Relaxed surfaces of Y5Si3N9 (Cmce)

Miller indices refer to the conventional cell with roughly a = 10.4 Å, b = 11.0 Å, c = 15.4 Å. A slab's termination, or an adsorbate's site, needn't be the most stable one. Unless it was free, the lattice is the bulk crystal's, which may come from another functional.

A (101) slab with S added as an adsorbate (72 N, 1 S, 24 Si and 40 Y atoms), relaxed in HSE06+D4 with the first 92 atoms held:
137
Lattice="10.913 0 0 0 18.4452 0 0 0 24.6851" pbc="T T F"
N 9.167 5.047 6.699
N 1.746 14.27 6.699
Y 5.458 1.747 6.751
Y 5.455 10.969 6.751
Si 8.14 6.173 7.256
Si 2.773 15.396 7.256
Y 0.174 6.991 7.553
Y 10.739 16.213 7.553
N 7.091 0.828 7.815
Y 8.76 3.092 7.788
N 1.684 5.38 7.829
N 8.688 7.67 7.792
N 3.822 10.051 7.815
Y 2.153 12.315 7.788
N 9.229 14.602 7.829
N 2.225 16.892 7.792
N 3.951 0.694 7.873
N 6.616 5.826 7.861
N 6.962 9.917 7.873
N 4.297 15.049 7.861
N 4.978 3.41 7.993
N 5.935 12.633 7.993
N 10.743 3.173 8.361
Y 5.643 7.808 8.38
N 0.17 12.396 8.361
Y 5.27 17.031 8.38
Y 2.724 2.773 8.5
Y 8.189 11.996 8.5
Si 5.831 4.628 8.849
N 1.517 8.259 8.779
Si 8.179 9.005 8.78
Si 5.082 13.85 8.849
N 9.396 17.482 8.779
Si 2.734 18.227 8.78
Si 0.516 4.651 8.867
Si 10.397 13.874 8.867
Si 8.145 0.147 9.089
Si 2.768 9.369 9.089
N 1.459 0.708 9.434
N 9.454 9.931 9.434
N 10.516 5.97 9.631
Y 2.873 6.375 9.613
N 0.397 15.192 9.631
Y 8.04 15.597 9.613
Y 5.566 1.39 9.892
N 6.988 3.75 9.911
Y 5.347 10.612 9.892
N 3.925 12.973 9.911
N 8.663 1.539 9.992
N 5.059 5.748 9.961
N 2.25 10.762 9.992
N 5.854 14.971 9.961
N 1.532 4.056 10.116
N 7.04 8.419 10.085
N 3.873 8.484 10.129
N 9.381 13.279 10.116
N 3.873 17.641 10.085
N 7.04 17.707 10.129
Y 8.329 5.885 10.343
Y 2.584 15.108 10.343
Y 10.87 2.151 10.403
Y 0.043 11.374 10.403
N 3.84 2.546 10.668
Y 0 8.046 10.711
N 7.073 11.769 10.668
Y 0 17.269 10.711
Si 8.047 2.851 10.873
Si 2.866 12.074 10.873
Si 2.591 3.506 11.312
Si 8.322 12.729 11.312
N 9.297 3.811 11.517
Y 5.457 7.534 11.474
N 1.616 13.034 11.517
Y 5.457 16.756 11.474
Y 2.873 0.472 11.842
Y 5.413 4.206 11.782
Y 8.04 9.695 11.842
Y 5.5 13.429 11.782
N 6.988 2.301 12.069
N 1.584 7.096 12.056
N 9.329 7.161 12.1
N 3.925 11.524 12.069
N 9.329 16.318 12.056
N 1.584 16.384 12.1
N 10.516 0.609 12.224
N 3.207 4.818 12.193
N 0.397 9.832 12.224
N 7.706 14.041 12.193
N 1.532 2.607 12.274
Y 0.109 4.968 12.294
N 9.381 11.83 12.274
Y 10.804 14.19 12.294
Y 8.094 0.06 12.335
Y 2.793 9.249 12.341
N 7.035 5.725 12.412
N 3.883 14.953 12.442
N 5.061 0.433 12.543
N 5.876 9.66 12.586
Si 8.166 15.493 13.004
Si 2.698 6.226 13.069
Si 0.385 1.724 13.322
Si 5.948 1.751 13.331
Si 8.209 6.546 13.322
N 3.98 7.321 13.308
Si 4.918 10.946 13.341
Si 10.497 10.948 13.313
Si 2.701 15.802 13.329
N 6.911 16.582 13.282
Y 2.677 12.777 13.643
Y 8.273 3.521 13.652
Y 10.795 7.854 13.713
Y 0.083 17.08 13.733
N 5.298 3.247 13.817
N 5.528 12.444 13.866
N 10.474 2.948 14.195
N 9.383 5.6 14.248
N 9.583 9.756 14.216
N 0.409 12.172 14.198
N 1.194 0.52 14.286
N 7.141 0.99 14.307
Y 3.3 3.261 14.342
N 1.642 5.551 14.349
N 3.723 10.169 14.293
N 1.549 14.835 14.258
N 3.287 17.104 14.319
N 7.594 7.786 14.352
N 9.317 15.067 14.363
Y 7.479 12.258 14.517
Y 5.243 8.595 14.634
Y 5.639 17.841 14.61
Si 2.721 0.147 14.848
Si 8.118 9.275 14.879
N 3.772 1.276 15.35
Y 0.001 4.65 15.395
Y 0.059 13.838 15.443
N 7.024 10.305 15.495
S 8.442 14.517 15.832

A (101) slab with S added as an adsorbate (72 N, 1 S, 24 Si and 40 Y atoms), relaxed in HSE06+D4 with the first 92 atoms held:
137
Lattice="10.913 0 0 0 18.4452 0 0 0 24.6851" pbc="T T F"
N 9.167 5.047 6.699
N 1.746 14.27 6.699
Y 5.458 1.747 6.751
Y 5.455 10.969 6.751
Si 8.14 6.173 7.256
Si 2.773 15.396 7.256
Y 0.174 6.991 7.553
Y 10.739 16.213 7.553
N 7.091 0.828 7.815
Y 8.76 3.092 7.788
N 1.684 5.38 7.829
N 8.688 7.67 7.792
N 3.822 10.051 7.815
Y 2.153 12.315 7.788
N 9.229 14.602 7.829
N 2.225 16.892 7.792
N 3.951 0.694 7.873
N 6.616 5.826 7.861
N 6.962 9.917 7.873
N 4.297 15.049 7.861
N 4.978 3.41 7.993
N 5.935 12.633 7.993
N 10.743 3.173 8.361
Y 5.643 7.808 8.38
N 0.17 12.396 8.361
Y 5.27 17.031 8.38
Y 2.724 2.773 8.5
Y 8.189 11.996 8.5
Si 5.831 4.628 8.849
N 1.517 8.259 8.779
Si 8.179 9.005 8.78
Si 5.082 13.85 8.849
N 9.396 17.482 8.779
Si 2.734 18.227 8.78
Si 0.516 4.651 8.867
Si 10.397 13.874 8.867
Si 8.145 0.147 9.089
Si 2.768 9.369 9.089
N 1.459 0.708 9.434
N 9.454 9.931 9.434
N 10.516 5.97 9.631
Y 2.873 6.375 9.613
N 0.397 15.192 9.631
Y 8.04 15.597 9.613
Y 5.566 1.39 9.892
N 6.988 3.75 9.911
Y 5.347 10.612 9.892
N 3.925 12.973 9.911
N 8.663 1.539 9.992
N 5.059 5.748 9.961
N 2.25 10.762 9.992
N 5.854 14.971 9.961
N 1.532 4.056 10.116
N 7.04 8.419 10.085
N 3.873 8.484 10.129
N 9.381 13.279 10.116
N 3.873 17.641 10.085
N 7.04 17.707 10.129
Y 8.329 5.885 10.343
Y 2.584 15.108 10.343
Y 10.87 2.151 10.403
Y 0.043 11.374 10.403
N 3.84 2.546 10.668
Y 0 8.046 10.711
N 7.073 11.769 10.668
Y 0 17.269 10.711
Si 8.047 2.851 10.873
Si 2.866 12.074 10.873
Si 2.591 3.506 11.312
Si 8.322 12.729 11.312
N 9.297 3.811 11.517
Y 5.457 7.534 11.474
N 1.616 13.034 11.517
Y 5.457 16.756 11.474
Y 2.873 0.472 11.842
Y 5.413 4.206 11.782
Y 8.04 9.695 11.842
Y 5.5 13.429 11.782
N 6.988 2.301 12.069
N 1.584 7.096 12.056
N 9.329 7.161 12.1
N 3.925 11.524 12.069
N 9.329 16.318 12.056
N 1.584 16.384 12.1
N 10.516 0.609 12.224
N 3.207 4.818 12.193
N 0.397 9.832 12.224
N 7.706 14.041 12.193
N 1.532 2.607 12.274
Y 0.109 4.968 12.294
N 9.381 11.83 12.274
Y 10.804 14.19 12.294
Y 8.104 0.03 12.335
N 7.019 5.744 12.43
Y 2.801 9.267 12.354
N 3.885 14.961 12.435
N 5.064 0.427 12.555
N 5.873 9.653 12.566
Si 2.762 6.256 13.003
Si 8.215 15.447 13.072
Si 0.396 1.715 13.325
Si 5.961 1.745 13.332
Si 8.215 6.56 13.317
N 4.011 7.35 13.281
Si 4.964 10.967 13.328
Si 10.524 10.973 13.307
Si 2.706 15.798 13.33
N 6.941 16.556 13.321
Y 8.291 3.5 13.643
Y 2.65 12.761 13.649
Y 0.082 17.054 13.72
N 5.299 3.236 13.819
Y 10.747 7.956 13.772
N 5.628 12.457 13.815
N 10.515 2.95 14.213
N 9.382 5.568 14.214
N 9.621 9.829 14.246
N 0.448 12.182 14.188
N 1.218 0.495 14.26
N 7.156 0.992 14.308
N 3.77 10.214 14.305
N 1.547 14.843 14.268
N 9.285 14.783 14.348
N 3.309 17.087 14.33
Y 3.323 3.232 14.382
N 1.856 5.489 14.409
N 7.668 7.846 14.356
Y 7.613 12.428 14.354
Y 5.251 8.627 14.634
Y 5.651 17.835 14.602
Si 2.736 0.127 14.852
Si 8.142 9.365 14.866
N 3.771 1.254 15.386
N 7.069 10.454 15.407
Y 0.01 13.879 15.397
Y 10.84 4.675 15.45
S 1.56 6.764 15.647

A (421) slab (180 N, 60 Si and 100 Y atoms), relaxed in r2SCAN with the first 132 atoms held:
340
Lattice="17.0507 0 0 -6.9664 21.9176 0 0 0 27.9467" pbc="T T F"
N 3.87 16.044 11.705
Si -6.052 21.264 11.741
N 6.382 21.514 11.73
N -0.842 4.933 11.76
N 1.671 10.403 11.785
Y 6.358 16.625 11.828
N -4.778 20.129 11.751
N -2.523 18.46 11.895
Y 14.036 3.755 12.045
Y 1.253 15.222 11.972
N 4.138 19.937 12.034
Y 8.365 2.547 12.07
N 13.344 8.622 12.063
N 6.957 18.826 12.13
Y 2.097 21.149 12.086
N 2.438 3.516 12.248
N -1.245 14.037 12.239
Si -3.161 19.998 12.248
Y 4.815 3.768 12.307
N 10.778 7.538 12.344
N 6.891 11.066 12.337
N 12.956 5.748 12.417
Si 9.556 8.714 12.366
N 4.9 8.93 12.424
Si 0.763 9.106 12.421
Y 4.251 13.691 12.417
Y 9.252 18.288 12.413
Si 5.805 20.065 12.421
N 1.795 7.736 12.485
Y 0.081 2.483 12.619
Si 12.405 7.338 12.819
Y 0.041 12.099 12.792
Si 0.779 17.976 12.829
Y -3.908 13.215 12.856
Y 3.018 0.914 13.029
Si 7.379 5.249 13.227
Y 3.932 7.026 13.235
Y 8.933 11.623 13.231
Si -4.63 16.208 13.227
N 8.284 16.384 13.224
N 11.389 17.578 13.163
N 0.228 19.566 13.231
N 6.293 14.248 13.311
Si 3.628 16.6 13.281
N 2.406 17.776 13.304
Y 8.369 21.546 13.341
Si -0.706 5.316 13.4
N -2.622 11.278 13.409
N -6.305 21.798 13.4
N 6.227 6.488 13.518
Y 11.785 0.85 13.578
Y 11.087 4.165 13.562
N 9.046 5.377 13.614
N -0.16 16.692 13.585
Y -0.852 21.559 13.603
Y 11.931 10.092 13.676
N -1.344 6.854 13.753
Y 6.826 8.689 13.82
N 6.802 3.8 13.918
Si 2.185 4.05 13.907
N 0.911 5.185 13.897
N 9.314 9.27 13.943
N 11.513 14.911 13.862
N -3.025 20.381 13.888
N 4.821 1.802 13.965
N 12.97 2.781 13.977
N 0.574 9.716 14.003
Si 7.703 14.936 14.04
N 3.086 15.186 14.029
N -3.082 16.205 13.969
N 5.066 17.183 13.982
N 15.426 4.075 14.084
Y 3.062 10.297 14.127
N 8.977 13.8 14.05
N 5.947 20.522 14.059
N 11.232 12.131 14.194
Y -2.043 8.894 14.271
N 0.842 13.608 14.333
Y 3.774 19.344 14.344
N 10.048 2.294 14.361
N 3.661 12.497 14.429
Y -1.199 14.82 14.385
Y -1.897 18.136 14.369
N 12.51 7.708 14.538
Si 10.594 13.67 14.547
N 9.227 19.105 14.547
N 7.482 1.209 14.643
N 3.595 4.738 14.636
Y -5.448 19.358 14.605
Si 6.26 2.385 14.665
N 1.604 2.601 14.723
Si 14.517 2.778 14.72
Y 0.955 7.362 14.716
Y 5.956 11.96 14.712
Si 2.509 13.736 14.72
N 2.694 21.337 14.716
N 15.549 1.407 14.784
Y 6.87 18.072 14.917
Si 9.109 1.01 15.118
Y 13.796 5.77 15.091
Si -2.517 11.647 15.128
Y 9.847 6.887 15.155
Y 9.806 16.503 15.328
Y 0.636 0.697 15.534
Y 5.637 5.295 15.53
Si 9.125 9.879 15.526
N 4.988 10.056 15.523
N 8.093 11.25 15.462
N -3.068 13.238 15.529
Si -2.883 20.838 15.526
N 2.997 7.919 15.609
Si 0.332 10.272 15.58
N -0.89 11.448 15.603
Y 5.073 15.217 15.64
N 11.133 4.949 15.708
N 7.45 15.47 15.699
Si 6.083 20.905 15.699
N 2.931 0.16 15.817
N 13.594 10.363 15.884
Y -4.148 15.23 15.901
Y 1.522 16.439 15.877
Y 0.824 19.754 15.861
N -1.216 20.967 15.913
Y 8.635 3.763 15.975
N 12.411 0.526 16.052
Y 3.53 2.36 16.118
N 6.018 2.941 16.242
N 8.217 8.583 16.161
N 10.729 14.052 16.187
N -3.461 19.389 16.216
Si 8.973 19.639 16.205
N 7.699 20.775 16.195
N 9.256 15.744 7.949
Y 5.783 8.797 8.09
Y 11.167 16.539 8.228
N -0.954 8.624 8.256
N 7.927 8.372 8.386
Y 9.618 3.599 8.648
Si 8.987 7.139 8.724
Si -2.568 8.697 8.703
Y 5.372 2.662 8.775
Si 0.088 7.431 8.845
Y 9.58 13.688 8.902
Si -2.821 18.027 8.872
N -1.181 18.181 8.872
N -4.037 19.18 8.864
N 10.456 1.618 9.014
N 13.707 10.139 9.009
Y 12.723 12.208 9.032
Si 5.891 18.058 9.017
N 5.84 0.338 9.057
N 8.402 5.597 9.096
N 4.623 7.346 9.053
N 10.555 11.416 9.083
N 11.635 14.475 9.098
Y 0.532 16.636 9.074
N 5.369 19.624 9.128
N 2.913 4.689 9.21
N 7.529 17.824 9.181
N 5.654 4.814 9.288
N 10.563 7.174 9.27
Y 1.502 13.429 9.316
N -3.565 16.576 9.319
N 14.31 0.333 9.379
Y 8.181 0.534 9.358
N 7.634 2.935 9.385
N 13.636 7.439 9.382
N 2.334 11.291 9.366
N 2.475 15.455 9.37
Si 8.624 16.5 9.367
Si 4.207 5.711 9.546
N -0.332 5.991 9.459
N 1.496 8.021 9.454
N 4.773 16.981 9.485
Y 0.376 10.194 9.658
Y -3.771 21.184 9.669
Y 16.371 1.074 9.767
Si 7.206 4.584 9.799
Y 12.602 5.576 9.771
Y 4.641 21.498 9.848
N 0.054 3.164 9.914
N 14.369 4.461 9.867
N -0.294 14.851 9.913
Si -0.991 4.517 10.031
N 5.9 9.83 9.981
N -2.93 13.787 10.002
Si -4.055 15.046 9.974
Si 4.08 15.507 10.02
N 1.843 20.338 10.038
Y 2.256 2.842 10.121
Y 11.865 8.943 10.05
Y 8.183 9.892 10.114
Y 7.636 20.074 10.069
N 10.096 17.149 10.237
N 5.148 14.212 10.312
Y 3.274 8.8 10.425
N -0.749 12.004 10.415
N 8.12 15.191 10.4
Si -1.326 13.604 10.544
Y -0.436 19.528 10.531
Si 10.972 2.215 10.608
Y 3.202 18.402 10.604
N 1.529 0.633 10.728
Si 5.6 0.661 10.743
N 4.58 2.07 10.772
N 10.407 3.87 10.801
Si 10.634 11.619 10.798
Si 13.881 0.994 10.894
Y -4.904 17.978 10.903
N 12.592 2.094 11.046
Y 1.575 5.875 10.982
Y 6.165 7.173 10.979
Si 2.638 11.603 11.028
Y 6.974 13.396 11.085
N 0.724 17.577 11.113
N 9.49 12.863 11.185
N 9.51 20.574 11.249
N 4.072 6.043 11.301
Y 9.483 5.972 11.281
Y -2.548 10.531 11.284
N 12.313 11.715 11.264
Y -1.968 7.077 11.358
N -2.262 21.25 11.445
N 7.322 4.864 11.498
N 2.014 13.165 11.513
Y -1.908 16.34 11.55
N 7.136 0.661 11.553
N 10.087 1.101 11.614
N 8.153 8.098 11.629
N -0.767 9.069 11.62
N 10.106 10.126 11.552
Si 5.494 10.381 11.597
N -4.373 15.592 11.599
N 15.28 1.598 11.744
N 4.196 11.453 11.686
Y 9.952 15.133 11.8
Y -0.064 3.852 16.147
N -5.392 17.388 16.202
N 14.261 3.394 16.347
N 5.692 7.532 16.26
N 10.655 9.917 16.326
N 1.735 10.888 16.317
N -0.2 17.884 16.332
Y 11.796 2.646 16.397
N 7.874 5.821 16.434
Si 4.394 8.604 16.35
N -0.218 8.86 16.395
N 2.565 14.121 16.448
N 2.752 18.324 16.393
N 5.184 19.653 16.501
Y 11.856 11.909 16.589
N 5.816 12.943 16.646
N 14.626 7.271 16.683
Y 12.436 8.454 16.663
Y 0.405 13.013 16.665
N 10.462 20.329 16.697
N 9.164 1.408 16.834
N 0.397 6.123 16.762
Y 2.914 5.589 16.861
Si 7.25 7.383 16.918
N -2.705 16.891 16.901
Y 14.791 1.008 17.044
Y 3.723 11.813 16.968
Y 8.313 13.11 16.965
Si -0.746 7.367 17.148
N -0.52 15.115 17.146
Si -3.994 17.992 17.053
N 5.308 16.915 17.174
Si 4.288 18.325 17.204
N 8.358 18.352 17.219
Y 6.686 0.583 17.343
Si -1.084 16.77 17.339
Si 11.214 5.382 17.403
Y 3.358 21.375 17.416
N 1.768 3.795 17.546
N 10.637 6.981 17.532
Y 6.614 10.185 17.521
N 4.739 4.774 17.635
N -0.208 1.837 17.71
Y 1.705 9.094 17.833
Y 7.632 16.143 17.825
Si 5.807 3.479 17.926
N 12.817 5.199 17.945
Y -1.977 10.042 17.896
Si 10.879 14.469 17.916
N 1.079 20.565 17.909
Y -4.715 20.829 17.878
Si 13.943 3.94 17.972
N 10.182 4.135 18.033
N 3.988 9.156 17.966
N 9.834 15.822 18.032
Si 2.682 14.401 18.147
N -4.481 14.524 18.08
Y -1.72 19.405 18.099
Y -2.714 13.409 18.175
Y 10.567 17.911 18.18
Y 9.512 8.791 18.289
Y 6.692 19.719 18.277
Si 5.681 13.275 18.4
N 5.114 2.005 18.461
N 8.391 10.964 18.493
N 10.22 12.995 18.487
N 13.452 2.409 18.627
Si 1.264 2.486 18.58
N 7.413 3.531 18.576
Y 8.386 5.556 18.631
N 7.553 7.695 18.581
N 13.303 11.547 18.565
N 2.253 16.051 18.562
Y 1.707 18.451 18.588
N -4.422 18.653 18.568
N -0.675 11.811 18.677
N 4.234 14.171 18.658
N 6.975 14.297 18.737
N 2.359 1.162 18.766
N 15.303 4.511 18.849
N -2.448 21.279 18.818
Si 3.997 0.927 18.93
Y 9.355 2.349 18.873
Y 14.216 6.777 18.915
N -0.667 7.57 18.864
N 13.231 8.847 18.937
N 5.265 11.639 18.894
N 1.486 13.389 18.851
N -0.568 17.368 18.932
N 4.048 18.648 18.889
Y 0.308 5.297 19.045
N 11.069 0.805 19.074
Si 12.709 0.959 19.075
Si 9.8 11.555 19.101
N 6.958 21.723 19.083
Si 12.456 10.289 19.244
Si 0.901 11.846 19.223
Y 4.516 16.323 19.171
Y 0.27 15.386 19.299
N 1.961 10.614 19.561
Y 15.771 2.446 19.718
N 10.842 10.361 19.691
Y 4.104 10.189 19.857
N 0.632 3.242 19.998

A (101) slab (108 N, 36 Si and 60 Y atoms), relaxed in r2SCAN with the first 80 atoms held:
204
Lattice="10.913 0 0 0 18.4452 0 0 0 28.9531" pbc="T T F"
N 3.84 2.546 11.918
N 7.073 11.769 11.918
Y 0 8.046 11.961
Y 0 17.269 11.961
Si 8.047 2.851 12.123
Si 2.866 12.074 12.123
Si 2.591 3.506 12.562
Si 8.322 12.729 12.562
Y 5.457 7.534 12.724
Y 5.457 16.756 12.724
N 9.297 3.811 12.767
N 1.616 13.034 12.767
Y 5.413 4.206 13.032
Y 5.5 13.429 13.032
Y 2.873 0.472 13.092
Y 8.04 9.695 13.092
N 6.988 2.301 13.319
N 1.584 7.096 13.306
N 9.329 7.161 13.35
N 3.925 11.524 13.319
N 9.329 16.318 13.306
N 1.584 16.384 13.35
N 3.207 4.818 13.443
N 7.706 14.041 13.443
N 10.516 0.609 13.474
N 1.532 2.607 13.524
Y 0.109 4.968 13.544
N 0.397 9.832 13.474
N 9.381 11.83 13.524
Y 10.804 14.19 13.544
N 5.059 0.388 13.804
Y 2.584 9.205 13.822
N 5.854 9.61 13.804
Y 8.329 18.428 13.822
N 6.915 5.649 14.001
N 3.998 14.872 14.001
Si 2.655 6.159 14.343
Si 8.258 15.382 14.343
Si 0.408 1.746 14.477
Si 5.865 1.746 14.477
Si 5.048 10.969 14.477
Si 10.505 10.969 14.477
Si 8.258 6.556 14.61
Si 2.655 15.778 14.61
N 3.998 7.066 14.952
N 6.915 16.288 14.952
N 5.059 3.104 15.149
Y 8.329 3.51 15.131
N 5.854 12.327 15.149
Y 2.584 12.732 15.131
N 1.532 0.885 15.429
Y 10.804 7.747 15.409
N 9.381 10.107 15.429
Y 0.109 16.97 15.409
N 10.516 2.883 15.479
N 7.706 7.897 15.51
N 0.397 12.106 15.479
N 3.207 17.119 15.51
N 6.988 1.191 15.634
N 1.584 5.553 15.603
N 9.329 5.619 15.647
N 3.925 10.413 15.634
N 1.584 14.842 15.647
N 9.329 14.776 15.603
Y 2.873 3.02 15.861
Y 5.5 8.509 15.921
Y 8.04 12.243 15.861
Y 5.413 17.731 15.921
Y 5.457 5.181 16.229
N 1.616 8.904 16.186
Y 5.457 14.404 16.229
N 9.297 18.126 16.186
Si 8.322 9.209 16.391
Si 2.591 18.431 16.391
Si 8.047 0.641 16.83
Si 2.866 9.863 16.83
N 3.84 0.946 17.035
Y 0 4.669 16.992
N 7.073 10.169 17.035
Y 0 13.891 16.992
Y 5.462 1.635 7.989
N 9.218 5.063 8.021
Y 5.451 10.857 7.989
N 1.695 14.286 8.021
Si 8.132 6.182 8.495
Si 2.781 15.405 8.495
Y 0.158 6.924 8.795
Y 10.755 16.147 8.795
N 6.556 5.819 8.935
N 4.357 15.042 8.935
N 7.154 0.803 8.998
N 8.725 7.674 9.011
N 3.759 10.026 8.998
N 2.188 16.897 9.011
Y 8.765 3.096 9.05
N 1.695 5.333 9.09
Y 2.148 12.319 9.05
N 9.218 14.555 9.09
N 5.026 3.328 9.214
N 5.887 12.55 9.214
N 4.024 0.626 9.255
N 6.889 9.848 9.255
N 10.8 3.077 9.582
Y 5.506 7.71 9.643
N 0.113 12.299 9.582
Y 5.407 16.933 9.643
Y 2.83 2.75 9.791
Y 8.083 11.972 9.791
Si 5.81 4.655 9.991
Si 5.103 13.877 9.991
Si 0.524 4.576 10.088
N 1.504 8.24 10.105
Si 8.104 8.874 10.104
Si 10.389 13.799 10.088
N 9.409 17.462 10.105
Si 2.809 18.097 10.104
Si 8.131 0.119 10.316
Si 2.782 9.341 10.316
N 10.54 5.918 10.846
N 0.373 15.141 10.846
N 1.653 0.565 10.973
N 7.058 3.863 11.03
N 4.926 5.738 11.038
N 9.26 9.788 10.973
N 3.855 13.085 11.03
N 5.987 14.96 11.038
Y 5.679 1.487 11.141
Y 2.628 6.289 11.05
Y 5.234 10.709 11.141
Y 8.285 15.512 11.05
N 8.615 1.56 11.18
N 2.298 10.783 11.18
N 7.087 8.071 11.322
N 4.003 8.545 11.333
N 3.826 17.294 11.322
N 6.91 17.768 11.333
N 1.528 4.076 11.412
N 9.385 13.299 11.412
Y 0.007 2.07 11.586
Y 8.378 5.884 11.644
Y 10.906 11.292 11.586
Y 2.535 15.107 11.644
Y 2.535 6.831 17.309
Y 8.378 16.053 17.309
Y 0.007 1.423 17.367
Y 10.906 10.645 17.367
N 9.385 8.639 17.541
N 1.528 17.861 17.541
N 6.91 4.17 17.62
N 3.826 4.644 17.631
N 4.003 13.392 17.62
N 7.087 13.866 17.631
N 8.615 1.932 17.773
Y 5.679 2.006 17.812
N 2.298 11.155 17.773
Y 5.234 11.228 17.812
Y 8.285 6.426 17.903
N 5.987 6.977 17.915
N 3.855 8.852 17.923
Y 2.628 15.648 17.903
N 4.926 16.2 17.915
N 7.058 18.075 17.923
N 1.653 2.927 17.98
N 9.26 12.149 17.98
N 0.373 6.796 18.107
N 10.54 16.019 18.107
Si 8.131 3.373 18.638
Si 2.782 12.596 18.638
Si 2.809 3.84 18.849
N 9.409 4.475 18.848
Si 8.104 13.063 18.849
N 1.504 13.698 18.848
Si 10.389 8.139 18.865
Si 0.524 17.361 18.865
Si 5.103 8.06 18.962
Si 5.81 17.283 18.962
Y 2.83 0.743 19.162
Y 8.083 9.965 19.162
Y 5.407 5.005 19.31
Y 5.506 14.227 19.31
N 10.8 0.416 19.371
N 0.113 9.638 19.371
N 5.026 0.165 19.739
N 4.024 2.866 19.698
N 5.887 9.387 19.739
N 6.889 12.089 19.698
Y 8.765 0.396 19.903
N 2.188 5.041 19.942
N 9.218 7.382 19.863
Y 2.148 9.618 19.903
N 8.725 14.263 19.942
N 1.695 16.605 19.863
N 7.154 2.689 19.955
N 4.357 6.896 20.018
N 3.759 11.911 19.955
N 6.556 16.118 20.018
Y 10.755 5.791 20.158
Y 0.158 15.013 20.158
Si 2.781 6.533 20.458
Si 8.132 15.756 20.458
N 1.695 7.652 20.932
N 9.218 16.874 20.932
Y 5.462 1.858 20.964
Y 5.451 11.08 20.964

A (001) slab (72 N, 24 Si and 40 Y atoms), relaxed in r2SCAN with the first 58 atoms held:
136
Lattice="7.4965 0 0 0.8934 14.9664 0 0 0 30.6143" pbc="T T F"
Y 0.079 0.075 11.96
Y 0.526 7.558 11.96
N 5.034 4.742 12.78
N 5.48 12.225 12.78
Si 1.932 1.821 13.395
Si 2.379 9.304 13.395
N 2.102 0.079 13.594
N 0.204 2.093 13.594
Y 5.419 2.205 13.633
Y 2.524 5.278 13.633
N 2.548 7.562 13.594
N 0.651 9.576 13.594
Y 5.866 9.689 13.633
Y 2.971 12.761 13.633
N 7.739 5.39 13.673
N 5.842 7.404 13.673
N 8.186 12.873 13.673
N 6.288 14.887 13.673
Si 6.011 5.663 13.872
Si 6.457 13.146 13.872
N 2.91 2.741 14.486
N 3.356 10.224 14.486
Y 7.864 7.408 15.307
Y 8.31 14.892 15.307
N 5.609 5.284 15.487
N 6.056 12.768 15.487
Y 3.342 0.221 15.633
Y 0.419 3.323 15.633
Y 3.789 7.704 15.633
Y 0.866 10.806 15.633
N 5.887 2.288 15.959
N 2.635 5.74 15.959
N 6.334 9.771 15.959
N 3.081 13.224 15.959
Y 4.003 3.771 16.224
Y 4.45 11.255 16.224
N 1.176 1.108 16.7
N 1.623 8.591 16.7
Si 6.058 5.707 17.068
Si 6.504 13.19 17.068
N 7.72 5.487 17.278
N 5.937 7.379 17.278
N 8.166 12.97 17.278
N 6.384 14.862 17.278
Si 5.437 1.591 17.462
Si 1.912 5.333 17.462
Si 5.884 9.074 17.462
Si 2.359 12.816 17.462
N 3.748 1.746 17.646
N 1.966 3.637 17.646
N 4.195 9.229 17.646
N 2.413 11.12 17.646
Si 2.086 1.965 17.856
Si 2.533 9.448 17.856
N 5.148 4.85 18.224
N 5.595 12.333 18.224
Y 0.032 0.03 18.7
Y 0.478 7.513 18.7
N 6.267 5.391 7.755
N 6.663 13.356 7.768
Y 4.354 3.573 7.908
Y 4.04 8.406 8.042
Y 4.845 14.746 8.037
Y 1.257 11.478 8.128
Y 0.644 3.933 8.175
N 5.407 1.55 8.341
N 1.792 5.8 8.254
Y 7.502 7.215 8.343
N 6.026 8.97 8.325
N 2.342 13.328 8.282
Y 8.17 14.842 8.36
N 2.902 10.143 8.875
N 2.557 2.834 8.963
Si 5.859 5.329 9.436
Si 6.408 12.819 9.385
N 4.18 5.237 9.568
Si 2.644 5.993 9.729
N 7.056 11.256 9.702
N 4.742 12.966 9.687
N 6.365 3.737 9.83
Si 6.65 9.556 9.811
Si 3.091 13.49 9.825
N 0.233 1.475 9.927
Si 6.11 2.035 9.883
N 2.649 0.199 9.973
N 3.163 7.659 9.953
N 0.671 8.766 9.989
Si 1.918 1.724 10.109
Si 2.303 9.144 10.149
N 6.632 6.424 10.456
N 7.209 13.91 10.454
Y 4.372 11.145 10.989
Y 3.899 3.661 11.155
N 2.031 5.401 11.247
N 5.79 9.306 11.295
N 2.503 12.796 11.27
N 5.302 1.728 11.352
Y 4.735 7.17 11.6
Y 5.192 14.597 11.601
N 2.116 2.339 11.73
N 2.595 9.81 11.721
Y 7.664 4.043 11.777
Y 8.1 11.536 11.789
N 2.303 6.114 18.946
N 6.195 1.92 18.984
N 6.619 9.428 18.986
N 2.757 13.44 19.026
Y 4.338 7.039 19.235
Y 7.429 3.855 19.317
N 1.709 1.408 19.361
N 2.084 9.228 19.431
Y 7.87 11.311 19.351
Y 4.66 14.801 19.361
Y 4.167 11.179 19.483
Y 3.898 3.618 19.826
N 6.798 6.453 20.498
N 7.313 13.796 20.536
N 1.764 3.627 20.936
N 3.743 1.5 21.036
Si 1.981 1.869 21.03
Si 2.387 9.335 21.129
N 6.009 3.758 21.182
Si 5.701 5.385 21.203
N 4.094 5.808 21.159
Si 6.147 12.808 21.198
Y 1.86 5.917 21.306
Y 6.572 8.824 21.277
N 4.173 9.19 21.318
Y 2.173 13.569 21.317
Y 6.053 1.54 21.355
N 2.289 11.153 21.38
N 6.39 11.158 21.399
N 4.507 13.13 21.363
N 0.81 0.821 21.761
N 1.262 8.23 21.766
Y 4.215 11.035 22.49
